BaIn2S2Se2 (Cccm)

BaIn2S2Se2 was built from BaAl2S2Se2 (Cccm; itself a constructed crystal) by replacing Al by In.

How was it computed?
Structure relaxed by r2SCAN in our DFT code. Also run on that structure: the hybrid HSE06 (our DFT code).

Computing times, on virtual CPUs of a shared AMD EPYC server
Method | k-points | One run
r2SCAN (our DFT code) | 5×5×2 | 1.8 min on 1 CPU
SCAN (VASP) | 5×5×2 | not given
PBEsol0 (VASP) | 3×3×1 | not given
HSE06 (our DFT code) | 3×3×1 | 71 s on 1 CPU
HSE06+BSE (VASP) | 5×5×2 | not given
One run is the wall time to compute the 14-atom cell from scratch, at fixed geometry with those k-points, plus any analysis of its bands, orbitals and charges, which differs between methods. The time of a method with +BSE in its name includes its semilocal bands and screening, but not the run whose gap it borrows.

The formation energy's elemental references include the S8 molecule. For the thermal conductivity, force constants were fitted to randomly displaced supercells, with k-meshes of their own, for the phonons' Boltzmann equation with three-phonon, four-phonon and isotope scattering. The crystal is perfect, ordered and at its 0 K volume, and conduction and scattering by electrons are left out. With r2SCAN or PBEsol, half of about 90 measured crystals came within a fifth and nine in ten within a factor of 2, not counting the softest and most anharmonic, for which no value is given. Heat that tunnels between modes is added, by Wigner's formula. A random alloy can conduct several times less than an ordered one, and tens of times less if its masses differ widely. A learned potential lacks long-range dipole forces, and is typically 10 to 25% from DFT.

Where are the atoms?
The crystal is orthorhombic (Cccm). Its primitive cell in POSCAR format:
BaIn2S2Se2
1.0
3.3549 -5.6408 0
3.3549 5.6408 0
0 0 11.2335
In S Se Ba
4 4 4 2
Direct
0.7329 0.2746 0
0.2671 0.7254 0
0.2746 0.7329 0.5
0.7254 0.2671 0.5
0.1347 0.306 0
0.8653 0.694 0
0.306 0.1347 0.5
0.694 0.8653 0.5
0 0.5 0.3255
0 0.5 0.6745
0.5 0 0.1745
0.5 0 0.8255
0 0 0.25
0 0 0.75

What is known of its stability?
At 0 K, r2SCAN finds no imaginary vibration at the zone centre.

What does the calculation predict?
Band gap (eV): r2SCAN gives 2.53, HSE06 gives 3.01
Formation energy (eV/atom): r2SCAN gives −1.298
Volume per atom (Å³): r2SCAN gives 30.37
Mean lattice thermal conductivity at 300 K (W/(m K)): r2SCAN gives 2.27

In r2SCAN the gap is direct; the valence edge is mainly S p and Se p. Excitons were added by the Bethe-Salpeter equation (HSE06+BSE, in VASP), on r2SCAN bands moved rigidly to the gap of HSE06. The equation's k-mesh and limited bands can put its refractive index 5% off, or 10% near the absorption edge. HSE06's gap is often 1 to 3 eV too narrow in a wide-gap crystal, and about 1 eV in a thin film, which puts the excitons too low by as much, and an index up to 15% too high. In HSE06+BSE, the mean refractive index at 589 nm is 2.66.